Relaxed structures from a DFT study of B in place of Al at the 180° domain wall on (21-30) in wurtzite AlN

They can include metastable forms and reference structures, such as a clean host or a free molecule. Learned potentials proposed many of the starting structures, and made any amorphous part.

The defect with the wall at one place (Al107BN108), relaxed in r2SCAN+rVV10:
216
Lattice="9.6921 0 0 0 8.5401 0 0 3.0522 28.6031" pbc="T T T"
N 2.538 0.248 0.371
N 7.385 0.247 0.368
Al 4.471 0.261 0.378
Al 9.318 0.261 0.374
N 0.114 2.071 0.727
Al 2.047 2.057 0.73
N 4.962 2.071 0.728
Al 6.895 2.056 0.729
N 2.536 5.745 1.435
Al 4.471 5.749 1.443
N 7.383 5.744 1.433
Al 9.318 5.749 1.442
N 0.127 7.573 1.773
Al 2.029 7.566 1.766
N 4.974 7.573 1.775
Al 6.876 7.566 1.765
N 2.549 2.691 2.479
Al 4.453 2.691 2.476
N 7.396 2.691 2.479
Al 9.299 2.691 2.475
N 0.127 4.519 2.833
Al 2.031 4.522 2.827
N 4.973 4.519 2.834
Al 6.877 4.522 2.827
N 2.547 8.18 3.536
Al 4.453 8.183 3.54
N 7.393 8.18 3.535
Al 9.299 8.183 3.539
N 0.124 1.473 3.892
Al 2.031 1.47 3.892
N 4.971 1.473 3.892
Al 6.877 1.47 3.891
N 2.548 5.128 4.595
Al 4.454 5.129 4.599
N 7.394 5.128 4.595
Al 9.3 5.129 4.599
N 0.124 6.961 4.949
Al 2.032 6.96 4.947
N 4.971 6.961 4.949
Al 6.878 6.96 4.947
N 2.547 2.08 5.656
Al 4.455 2.08 5.657
N 7.394 2.079 5.655
Al 9.301 2.08 5.657
N 0.125 3.912 6.01
Al 2.031 3.911 6.006
N 4.971 3.912 6.01
Al 6.877 3.911 6.006
N 2.547 7.567 6.713
Al 4.454 7.57 6.713
N 7.394 7.567 6.713
Al 9.3 7.57 6.714
N 0.124 0.86 7.069
Al 2.03 0.857 7.064
N 4.97 0.86 7.068
Al 6.876 0.857 7.064
N 2.549 4.521 7.771
Al 4.454 4.518 7.778
N 7.396 4.521 7.771
Al 9.3 4.519 7.779
N 0.126 6.349 8.128
Al 2.029 6.349 8.13
N 4.973 6.349 8.126
Al 6.876 6.349 8.13
N 2.55 1.468 8.829
Al 4.452 1.475 8.837
N 7.397 1.468 8.829
Al 9.298 1.475 8.838
N 0.112 3.296 9.173
Al 2.047 3.292 9.162
N 4.96 3.296 9.17
Al 6.895 3.291 9.162
N 2.537 6.97 9.878
Al 4.471 6.983 9.876
N 7.385 6.968 9.88
Al 9.318 6.983 9.88
N 0.114 8.793 10.234
Al 2.047 8.78 10.225
N 4.962 8.793 10.231
Al 6.895 8.779 10.225
Al 0.214 3.922 11.009
N 2.146 3.91 10.998
Al 5.061 3.922 11.005
N 6.993 3.909 10.999
Al 2.636 5.719 11.358
N 4.57 5.732 11.356
Al 7.484 5.718 11.361
N 9.416 5.732 11.365
Al 0.214 9.412 12.071
N 2.149 9.407 12.059
Al 5.06 9.41 12.067
N 6.995 9.406 12.06
Al 2.656 2.687 12.392
N 4.557 2.693 12.399
Al 7.503 2.687 12.393
N 9.404 2.695 12.408
Al 0.23 6.352 13.118
N 2.133 6.352 13.107
Al 5.08 6.352 13.104
N 6.985 6.351 13.113
Al 2.654 8.184 13.45
N 4.559 8.18 13.457
Al 7.501 8.185 13.454
N 9.404 8.185 13.464
Al 0.233 3.307 14.175
N 2.138 3.302 14.159
Al 5.078 3.304 14.163
N 6.983 3.301 14.16
Al 2.652 5.131 14.517
N 4.561 5.132 14.518
Al 7.501 5.126 14.528
N 9.406 5.13 14.549
Al 0.23 8.8 15.228
N 2.137 8.792 15.215
Al 5.079 8.792 15.219
N 6.985 8.794 15.221
Al 2.652 2.082 15.569
N 4.561 2.083 15.571
Al 7.5 2.09 15.575
N 9.406 2.101 15.593
Al 0.232 5.748 16.325
N 2.13 5.744 16.272
Al 5.073 5.728 16.286
N 6.993 5.724 16.296
Al 2.659 7.569 16.617
N 4.565 7.565 16.62
Al 7.495 7.565 16.624
N 9.399 7.57 16.617
N 2.128 2.681 17.329
Al 5.075 2.702 17.332
N 6.995 2.708 17.337
Al 0.231 2.696 17.377
Al 2.59 4.518 17.685
N 4.505 4.52 17.689
Al 7.544 4.533 17.732
N 9.471 4.576 17.872
Al 0.233 8.122 18.373
N 2.131 8.175 18.369
Al 5.073 8.162 18.387
N 6.989 8.159 18.393
Al 2.657 9.998 18.724
N 4.566 10 18.725
Al 7.495 9.997 18.731
N 9.399 9.964 18.73
B 0.331 5.117 19.424
N 1.934 5.126 19.427
Al 5.058 5.128 19.428
N 6.932 5.13 19.428
N 9.468 6.756 19.738
Al 2.589 6.943 19.776
N 4.504 6.937 19.774
Al 7.545 6.899 19.766
Al 0.233 10.646 20.442
N 2.13 10.616 20.474
Al 5.073 10.636 20.479
N 6.991 10.647 20.48
N 9.47 4.037 20.67
Al 2.591 3.914 20.82
N 4.505 3.918 20.816
Al 7.544 3.946 20.783
Al 0.23 7.53 21.509
N 2.127 7.569 21.537
Al 5.074 7.564 21.515
N 6.994 7.564 21.507
N 9.406 9.4 21.847
Al 2.65 9.397 21.878
N 4.561 9.397 21.875
Al 7.5 9.402 21.868
Al 0.232 4.553 22.535
N 2.129 4.529 22.585
Al 5.073 4.519 22.566
N 6.992 4.52 22.556
Al 2.658 6.352 22.939
N 4.565 6.35 22.934
Al 7.495 6.352 22.931
N 9.399 6.358 22.938
Al 0.229 10.008 23.621
N 2.136 10.011 23.637
Al 5.077 10.009 23.637
N 6.984 10.008 23.633
N 9.407 3.308 23.948
Al 2.651 3.304 23.983
N 4.561 3.303 23.983
Al 7.501 3.302 23.969
Al 0.231 6.964 24.693
N 2.138 6.96 24.697
Al 5.077 6.962 24.695
N 6.982 6.959 24.693
Al 2.654 8.79 25.044
N 4.56 8.791 25.049
Al 7.502 8.789 25.041
N 9.407 8.794 25.042
Al 0.229 3.911 25.736
N 2.133 3.913 25.745
N 6.985 3.912 25.739
Al 5.079 3.909 25.751
Al 2.655 5.739 26.109
N 4.559 5.738 26.105
Al 7.502 5.74 26.105
N 9.405 5.74 26.1
Al 0.233 9.408 26.812
N 2.134 9.4 26.808
Al 5.079 9.407 26.816
N 6.98 9.399 26.806
Al 2.635 11.224 27.137
N 4.572 11.228 27.145
Al 7.483 11.223 27.133
N 9.417 11.23 27.137
Al 0.214 6.374 27.85
N 2.147 6.36 27.855
Al 5.061 6.374 27.852
N 6.994 6.36 27.853
Al 2.637 8.171 28.203
N 4.57 8.184 28.21
Al 7.483 8.171 28.201
N 9.416 8.184 28.207

The defect with the wall at one place (Al107BN108), relaxed in r2SCAN+rVV10:
216
Lattice="9.6921 0 0 0 8.5401 0 0 3.0522 28.6031" pbc="T T T"
N 2.539 0.248 0.396
N 7.386 0.249 0.396
Al 4.471 0.261 0.403
Al 9.318 0.261 0.407
N 0.116 2.071 0.762
Al 2.048 2.056 0.758
N 4.962 2.071 0.753
Al 6.896 2.058 0.755
N 2.537 5.745 1.457
Al 4.472 5.749 1.464
N 7.383 5.745 1.456
Al 9.318 5.75 1.468
N 0.128 7.574 1.805
Al 2.03 7.566 1.791
N 4.975 7.572 1.797
Al 6.877 7.566 1.789
N 2.547 2.69 2.51
Al 4.452 2.691 2.502
N 7.399 2.691 2.504
Al 9.302 2.691 2.515
Al 6.878 4.522 2.847
N 0.128 4.524 2.861
Al 2.031 4.524 2.851
N 4.973 4.519 2.854
N 2.549 8.18 3.557
Al 4.454 8.182 3.56
N 7.394 8.181 3.557
Al 9.299 8.186 3.573
N 0.126 1.468 3.946
Al 2.031 1.465 3.925
N 4.971 1.471 3.915
Al 6.88 1.47 3.914
N 2.547 5.133 4.618
Al 4.453 5.131 4.617
N 7.395 5.131 4.612
Al 9.302 5.138 4.625
N 0.126 6.98 4.991
Al 2.032 6.968 4.972
N 4.971 6.962 4.968
Al 6.88 6.961 4.966
N 2.54 2.062 5.693
Al 4.458 2.067 5.684
N 7.403 2.082 5.669
Al 9.3 2.086 5.722
N 0.134 3.908 6.014
Al 2.037 3.904 6.022
N 4.967 3.903 6.018
Al 6.873 3.907 6.014
N 2.537 7.587 6.734
Al 4.457 7.58 6.729
N 7.404 7.56 6.726
Al 9.301 7.575 6.774
Al 1.988 0.872 7.129
N 5.026 0.858 7.087
Al 6.941 0.857 7.082
N 0.061 0.915 7.27
N 2.543 4.498 7.791
Al 4.459 4.5 7.784
N 7.402 4.513 7.767
Al 9.3 4.46 7.771
N 0.133 6.303 8.127
Al 2.037 6.336 8.128
N 4.966 6.339 8.123
Al 6.875 6.337 8.121
N 2.6 1.469 8.826
Al 4.475 1.466 8.825
N 7.597 1.464 8.825
B 9.2 1.454 8.822
N 0.064 3.094 9.135
Al 1.988 3.238 9.164
N 5.028 3.275 9.172
Al 6.943 3.281 9.173
Al 9.299 6.984 9.839
N 2.541 6.986 9.877
Al 4.46 6.975 9.876
N 7.402 6.954 9.871
N 0.062 8.915 10.067
Al 1.988 8.825 10.181
N 5.027 8.797 10.213
Al 6.942 8.793 10.217
N 2.539 3.903 10.905
Al 4.458 3.902 10.912
N 7.405 3.907 10.934
Al 9.302 3.868 10.906
N 0.126 5.738 11.244
Al 2.032 5.74 11.265
N 4.971 5.736 11.273
Al 6.883 5.735 11.275
Al 9.3 9.431 11.932
N 2.54 9.398 11.953
Al 4.459 9.398 11.963
N 7.403 9.407 11.982
N 0.134 2.696 12.335
Al 2.037 2.69 12.328
N 4.967 2.689 12.331
Al 6.874 2.69 12.336
N 2.548 6.346 13.03
Al 4.456 6.347 13.034
N 7.396 6.35 13.034
Al 9.303 6.346 13.018
N 0.126 8.187 13.345
Al 2.031 8.181 13.367
N 4.971 8.182 13.38
Al 6.881 8.182 13.38
N 2.55 3.298 14.091
Al 4.455 3.3 14.092
N 7.394 3.299 14.095
Al 9.301 3.303 14.09
N 0.125 5.133 14.439
Al 2.031 5.128 14.438
N 4.972 5.13 14.446
Al 6.878 5.129 14.442
N 2.548 8.791 15.136
Al 4.453 8.788 15.148
N 7.399 8.791 15.143
Al 9.303 8.79 15.134
N 0.128 2.078 15.497
Al 2.03 2.078 15.502
N 4.973 2.077 15.502
Al 6.877 2.078 15.506
N 2.552 5.738 16.203
Al 4.453 5.745 16.213
N 7.398 5.739 16.205
Al 9.3 5.746 16.209
N 0.115 7.568 16.534
Al 2.049 7.562 16.53
N 4.96 7.567 16.543
Al 6.897 7.563 16.534
Al 4.472 2.713 17.25
Al 9.318 2.712 17.248
N 2.538 2.698 17.25
N 7.385 2.699 17.252
N 0.116 4.523 17.604
Al 2.049 4.51 17.599
N 4.962 4.522 17.607
Al 6.895 4.51 17.6
Al 0.215 8.192 18.374
N 2.147 8.178 18.369
Al 5.061 8.192 18.378
N 6.994 8.179 18.372
Al 2.637 9.987 18.73
N 4.571 10.002 18.729
Al 7.485 9.988 18.731
N 9.418 10.002 18.727
Al 0.214 5.14 19.442
N 2.15 5.135 19.434
Al 5.061 5.14 19.444
N 6.996 5.136 19.435
Al 2.656 6.957 19.765
N 4.558 6.964 19.775
Al 7.503 6.957 19.767
N 9.405 6.964 19.773
Al 0.233 10.622 20.476
N 2.137 10.622 20.479
Al 5.079 10.622 20.476
N 6.983 10.622 20.48
Al 2.655 3.913 20.827
N 4.559 3.91 20.834
Al 7.502 3.913 20.828
N 9.406 3.91 20.834
Al 0.233 7.574 21.54
N 2.139 7.571 21.536
Al 5.079 7.574 21.541
N 6.985 7.571 21.536
Al 2.655 9.401 21.892
N 4.562 9.404 21.892
Al 7.501 9.401 21.892
N 9.408 9.404 21.892
Al 0.232 4.52 22.599
N 2.138 4.519 22.595
Al 5.078 4.52 22.599
N 6.985 4.519 22.596
Al 2.654 6.351 22.948
N 4.561 6.352 22.95
Al 7.5 6.351 22.948
N 9.408 6.352 22.95
Al 0.231 10.011 23.658
N 2.139 10.011 23.656
Al 5.077 10.011 23.657
N 6.985 10.011 23.656
Al 2.655 3.302 24.006
N 4.561 3.303 24.01
Al 7.501 3.302 24.007
N 9.408 3.303 24.011
Al 0.232 6.961 24.715
N 2.139 6.958 24.714
Al 5.078 6.961 24.714
N 6.985 6.958 24.714
Al 2.656 8.788 25.064
N 4.562 8.791 25.069
Al 7.502 8.789 25.064
N 9.408 8.791 25.07
Al 0.232 3.909 25.779
N 2.136 3.912 25.772
Al 5.078 3.909 25.778
N 6.983 3.912 25.772
Al 2.656 5.74 26.131
N 4.559 5.74 26.127
Al 7.503 5.74 26.13
N 9.406 5.74 26.129
Al 0.234 9.406 26.839
N 2.135 9.399 26.829
Al 5.08 9.406 26.838
N 6.982 9.399 26.829
Al 2.637 11.223 27.162
N 4.572 11.227 27.171
Al 7.485 11.223 27.163
N 9.42 11.227 27.173
Al 0.215 6.374 27.88
N 2.147 6.359 27.88
Al 5.061 6.374 27.876
N 6.995 6.36 27.878
Al 2.637 8.17 28.226
N 4.57 8.184 28.232
Al 7.485 8.171 28.226
N 9.417 8.184 28.234

The defect with the wall at one place (Al107BN108), relaxed in r2SCAN+rVV10:
216
Lattice="9.6921 0 0 0 8.5401 0 0 3.0522 28.6031" pbc="T T T"
N 2.537 0.247 0.383
N 7.384 0.247 0.382
Al 4.47 0.26 0.39
Al 9.316 0.26 0.39
N 0.114 2.071 0.739
Al 2.047 2.057 0.741
N 4.96 2.071 0.738
Al 6.893 2.057 0.74
N 2.535 5.744 1.445
N 7.381 5.744 1.445
Al 4.47 5.749 1.454
Al 9.316 5.749 1.454
N 0.126 7.573 1.787
Al 2.028 7.565 1.777
N 4.973 7.572 1.786
Al 6.874 7.565 1.777
N 2.548 2.691 2.49
Al 4.451 2.691 2.486
N 7.394 2.691 2.49
Al 9.298 2.691 2.487
N 0.125 4.519 2.847
Al 2.029 4.522 2.839
N 4.971 4.519 2.845
Al 6.876 4.521 2.838
N 2.546 8.18 3.546
N 7.392 8.18 3.546
Al 4.451 8.183 3.551
Al 9.298 8.183 3.552
N 0.123 1.473 3.904
Al 2.029 1.47 3.903
N 4.969 1.473 3.902
Al 6.876 1.47 3.902
N 2.545 5.128 4.607
Al 4.452 5.129 4.611
N 7.392 5.128 4.607
Al 9.298 5.128 4.614
N 0.123 6.961 4.96
Al 2.03 6.96 4.958
N 4.969 6.96 4.958
Al 6.876 6.96 4.957
N 2.545 2.08 5.667
Al 4.453 2.081 5.668
N 7.392 2.08 5.666
Al 9.299 2.081 5.67
N 0.122 3.912 6.029
Al 2.028 3.911 6.019
N 4.968 3.912 6.022
Al 6.875 3.911 6.019
N 2.545 7.568 6.722
Al 4.452 7.57 6.721
N 7.392 7.567 6.721
Al 9.298 7.571 6.724
N 0.123 0.861 7.082
Al 2.029 0.858 7.075
N 4.966 0.86 7.078
Al 6.872 0.857 7.072
N 2.544 4.52 7.786
Al 4.451 4.517 7.792
N 7.395 4.521 7.785
Al 9.297 4.519 7.802
N 4.97 6.349 8.132
Al 6.873 6.349 8.136
N 0.124 6.354 8.139
Al 2.028 6.351 8.139
N 2.546 1.469 8.841
Al 4.45 1.476 8.848
N 7.395 1.466 8.832
Al 9.294 1.476 8.851
N 0.1 3.292 9.208
Al 2.035 3.291 9.177
N 4.964 3.294 9.182
Al 6.899 3.286 9.175
N 2.539 6.975 9.883
Al 4.475 6.988 9.879
N 7.379 6.97 9.884
Al 9.311 6.99 9.887
Al 2.035 8.782 10.236
N 4.968 8.796 10.24
Al 6.9 8.785 10.232
N 0.102 8.808 10.259
N 2.14 3.912 11.003
Al 5.06 3.907 11.019
N 7.007 3.887 11.019
Al 0.219 3.924 11.061
Al 2.646 5.715 11.349
N 4.579 5.724 11.347
N 9.409 5.727 11.345
Al 7.48 5.708 11.353
Al 0.216 9.418 12.118
N 2.14 9.398 12.065
Al 5.062 9.421 12.07
N 7.013 9.422 12.064
Al 2.597 2.683 12.398
N 4.506 2.691 12.409
Al 7.549 2.697 12.441
N 9.469 2.746 12.591
Al 0.237 6.293 13.085
N 2.132 6.346 13.087
Al 5.078 6.333 13.099
N 6.99 6.329 13.109
N 9.4 8.131 13.448
Al 2.661 8.169 13.437
N 4.567 8.168 13.442
Al 7.5 8.167 13.441
B 0.336 3.291 14.149
N 1.937 3.297 14.145
Al 5.062 3.3 14.148
N 6.935 3.3 14.142
N 9.472 4.925 14.456
Al 2.592 5.112 14.494
N 4.507 5.109 14.49
Al 7.548 5.067 14.483
Al 0.237 8.814 15.16
N 2.133 8.784 15.191
Al 5.077 8.806 15.197
N 6.994 8.816 15.195
N 9.473 2.207 15.387
Al 2.592 2.083 15.536
N 4.508 2.087 15.531
Al 7.546 2.115 15.498
Al 0.232 5.699 16.226
Al 5.077 5.733 16.231
N 6.996 5.734 16.223
N 2.13 5.739 16.254
Al 2.652 7.567 16.594
N 4.564 7.567 16.591
Al 7.503 7.571 16.583
N 9.408 7.568 16.564
Al 0.234 2.723 17.252
N 2.132 2.698 17.302
Al 5.075 2.689 17.282
N 6.994 2.689 17.272
N 4.568 4.52 17.65
Al 7.497 4.521 17.647
Al 2.66 4.522 17.655
N 9.401 4.527 17.654
Al 0.232 8.178 18.337
N 6.986 8.177 18.349
N 2.138 8.18 18.353
Al 5.079 8.178 18.352
Al 2.652 10.012 18.701
N 4.563 10.012 18.699
Al 7.502 10.011 18.688
N 9.408 10.017 18.664
Al 0.233 5.133 19.41
N 2.14 5.132 19.414
Al 5.078 5.131 19.412
N 6.984 5.131 19.41
Al 2.655 6.963 19.764
N 4.561 6.962 19.764
Al 7.502 6.962 19.761
N 9.408 6.965 19.758
Al 0.23 10.622 20.449
N 2.136 10.62 20.463
Al 5.08 10.62 20.463
N 6.988 10.619 20.457
Al 2.655 3.91 20.821
N 4.562 3.91 20.821
Al 7.501 3.91 20.818
N 9.408 3.911 20.817
Al 0.232 7.572 21.522
N 2.138 7.571 21.526
Al 5.078 7.571 21.526
N 6.985 7.57 21.524
Al 2.654 9.402 21.877
N 4.562 9.403 21.877
Al 7.501 9.402 21.873
N 9.408 9.405 21.869
Al 0.231 4.519 22.583
N 2.138 4.52 22.584
Al 5.077 4.52 22.585
N 6.984 4.519 22.582
Al 2.654 6.351 22.937
N 4.561 6.351 22.937
Al 7.501 6.351 22.936
N 9.407 6.352 22.934
Al 0.23 10.012 23.639
N 2.138 10.011 23.641
Al 5.077 10.011 23.643
N 6.985 10.01 23.639
Al 2.655 3.301 23.994
N 4.561 3.302 23.997
Al 7.501 3.301 23.992
N 9.407 3.303 23.995
Al 0.231 6.961 24.699
N 2.138 6.958 24.701
Al 5.077 6.961 24.7
N 6.984 6.958 24.7
Al 2.655 8.789 25.05
Al 7.502 8.788 25.049
N 4.561 8.791 25.055
N 9.407 8.791 25.052
Al 0.231 3.909 25.764
N 2.135 3.912 25.758
Al 5.077 3.909 25.765
N 6.982 3.912 25.757
Al 2.655 5.74 26.116
N 4.559 5.74 26.113
Al 7.502 5.74 26.116
N 9.405 5.74 26.112
Al 0.232 9.406 26.823
N 2.134 9.399 26.815
Al 5.079 9.406 26.824
N 6.981 9.399 26.815
Al 2.636 11.222 27.149
Al 7.482 11.222 27.148
N 4.572 11.227 27.157
N 9.418 11.227 27.157
Al 0.214 6.374 27.862
N 2.147 6.36 27.864
Al 5.06 6.374 27.862
N 6.993 6.36 27.864
Al 2.636 8.171 28.212
N 4.569 8.184 28.22
Al 7.483 8.171 28.212
N 9.415 8.184 28.219

The defect with the wall at one place (Al107BN108), relaxed in r2SCAN+rVV10:
216
Lattice="9.6921 0 0 0 8.5401 0 0 3.0522 28.6031" pbc="T T T"
N 2.539 0.247 0.383
N 7.385 0.247 0.383
Al 4.471 0.26 0.39
Al 9.317 0.26 0.39
N 0.115 2.071 0.739
Al 2.048 2.057 0.74
N 4.961 2.071 0.739
Al 6.894 2.057 0.741
N 2.537 5.744 1.445
N 7.383 5.744 1.446
Al 4.472 5.749 1.454
Al 9.318 5.749 1.455
N 0.128 7.573 1.787
Al 2.03 7.566 1.777
N 4.974 7.572 1.786
Al 6.876 7.565 1.778
N 2.55 2.692 2.49
Al 4.453 2.691 2.486
N 7.396 2.691 2.49
Al 9.299 2.691 2.487
N 0.127 4.519 2.847
Al 2.031 4.522 2.839
N 4.973 4.519 2.846
Al 6.878 4.522 2.84
N 2.548 8.181 3.546
N 7.394 8.18 3.547
Al 4.454 8.183 3.551
Al 9.3 8.183 3.552
N 0.125 1.473 3.903
Al 2.032 1.47 3.902
N 4.971 1.473 3.902
Al 6.878 1.47 3.902
N 2.548 5.128 4.607
Al 4.455 5.129 4.611
N 7.394 5.128 4.609
Al 9.3 5.13 4.613
N 0.125 6.962 4.961
Al 2.033 6.961 4.957
N 4.971 6.961 4.96
Al 6.879 6.96 4.959
N 2.548 2.081 5.665
Al 4.455 2.08 5.667
N 7.395 2.08 5.665
Al 9.301 2.081 5.668
N 0.124 3.912 6.028
Al 2.032 3.911 6.019
N 4.973 3.911 6.023
Al 6.88 3.91 6.024
N 2.549 7.571 6.721
Al 4.456 7.57 6.724
N 7.394 7.569 6.724
Al 9.302 7.572 6.726
N 0.126 0.863 7.081
Al 2.032 0.861 7.074
N 4.97 0.862 7.078
Al 6.876 0.861 7.074
N 2.549 4.519 7.782
Al 4.458 4.519 7.787
N 7.394 4.516 7.792
Al 9.3 4.522 7.796
Al 6.876 6.347 8.133
N 0.126 6.356 8.14
Al 2.032 6.351 8.129
N 4.971 6.35 8.135
N 2.551 1.472 8.839
Al 4.457 1.467 8.848
N 7.395 1.47 8.836
Al 9.296 1.472 8.848
N 0.126 3.295 9.214
Al 2.025 3.298 9.189
N 4.977 3.297 9.205
Al 6.886 3.294 9.215
N 2.554 6.969 9.89
Al 4.459 6.966 9.904
N 7.395 6.955 9.899
Al 9.293 6.974 9.906
Al 2.034 8.787 10.229
N 4.969 8.786 10.239
Al 6.903 8.785 10.23
N 0.098 8.805 10.255
N 2.51 3.926 10.933
Al 4.44 3.923 10.946
N 7.428 3.895 10.966
Al 9.359 3.937 10.988
N 0.119 5.749 11.281
Al 2.046 5.741 11.274
N 4.966 5.726 11.287
Al 6.903 5.709 11.288
Al 0.213 9.418 12.113
N 2.132 9.392 12.06
Al 5.059 9.425 12.065
N 7.01 9.418 12.063
Al 2.557 2.672 12.414
N 4.5 2.675 12.422
Al 7.537 2.676 12.466
N 9.485 2.741 12.606
Al 0.215 6.301 13.116
Al 5.055 6.338 13.123
N 7.003 6.331 13.121
N 2.143 6.353 13.103
N 9.395 8.136 13.448
Al 2.661 8.166 13.435
N 4.565 8.171 13.441
Al 7.498 8.16 13.44
B 0.333 3.283 14.133
N 1.931 3.301 14.146
Al 5.057 3.297 14.138
N 6.93 3.299 14.144
N 9.464 4.926 14.453
Al 2.591 5.115 14.488
N 4.503 5.104 14.491
Al 7.544 5.07 14.476
Al 0.234 8.817 15.162
N 2.13 8.787 15.189
Al 5.074 8.808 15.197
N 6.99 8.816 15.194
N 9.469 2.204 15.39
Al 2.591 2.084 15.537
N 4.505 2.089 15.532
Al 7.543 2.113 15.502
Al 0.23 5.698 16.227
Al 5.075 5.731 16.233
N 6.993 5.732 16.223
N 2.127 5.737 16.253
Al 2.648 7.566 16.592
N 4.561 7.566 16.59
Al 7.499 7.57 16.582
N 9.406 7.567 16.563
Al 0.232 2.722 17.252
N 2.129 2.698 17.302
Al 5.073 2.689 17.282
N 6.991 2.689 17.273
Al 7.495 4.521 17.647
Al 2.657 4.522 17.655
N 4.565 4.519 17.651
N 9.398 4.526 17.654
Al 0.23 8.177 18.336
N 6.984 8.176 18.348
N 2.136 8.18 18.352
Al 5.077 8.178 18.352
Al 2.65 10.012 18.701
N 4.561 10.011 18.699
Al 7.5 10.01 18.688
N 9.406 10.016 18.665
Al 0.231 5.133 19.41
N 2.138 5.131 19.414
Al 5.076 5.13 19.413
N 6.982 5.13 19.41
Al 2.652 6.962 19.764
N 4.559 6.961 19.764
Al 7.5 6.961 19.761
N 9.406 6.964 19.758
Al 0.228 10.621 20.449
N 2.135 10.619 20.463
Al 5.078 10.62 20.463
N 6.986 10.619 20.457
Al 2.653 3.909 20.821
N 4.56 3.909 20.822
Al 7.5 3.91 20.818
N 9.406 3.91 20.817
Al 0.23 7.572 21.522
N 2.137 7.571 21.526
Al 5.076 7.571 21.526
N 6.983 7.57 21.524
Al 2.652 9.402 21.876
N 4.561 9.402 21.877
Al 7.5 9.401 21.873
N 9.406 9.404 21.869
Al 0.23 4.519 22.582
N 2.137 4.519 22.584
Al 5.076 4.519 22.585
N 6.984 4.519 22.582
Al 2.653 6.35 22.937
N 4.56 6.351 22.937
Al 7.5 6.35 22.936
N 9.406 6.351 22.935
Al 0.229 10.011 23.639
N 2.137 10.01 23.641
Al 5.076 10.011 23.643
N 6.984 10.01 23.64
Al 2.654 3.301 23.994
N 4.561 3.302 23.997
Al 7.501 3.301 23.993
N 9.406 3.302 23.995
Al 0.231 6.961 24.699
N 2.137 6.958 24.701
Al 5.077 6.961 24.7
N 6.984 6.958 24.7
Al 7.501 8.788 25.049
Al 2.655 8.788 25.05
N 4.561 8.791 25.055
N 9.407 8.791 25.053
Al 0.231 3.909 25.764
N 2.135 3.912 25.758
Al 5.077 3.909 25.765
N 6.982 3.912 25.758
Al 2.655 5.74 26.116
N 4.559 5.739 26.113
Al 7.502 5.74 26.116
N 9.405 5.74 26.112
Al 0.233 9.406 26.824
N 2.135 9.399 26.816
Al 5.079 9.405 26.825
N 6.981 9.398 26.815
Al 2.637 11.222 27.149
Al 7.483 11.222 27.148
N 4.572 11.226 27.158
N 9.418 11.226 27.157
Al 0.214 6.374 27.862
N 2.147 6.36 27.864
Al 5.061 6.374 27.862
N 6.994 6.36 27.864
Al 2.637 8.171 28.213
N 4.57 8.184 28.22
Al 7.484 8.171 28.213
N 9.416 8.184 28.22
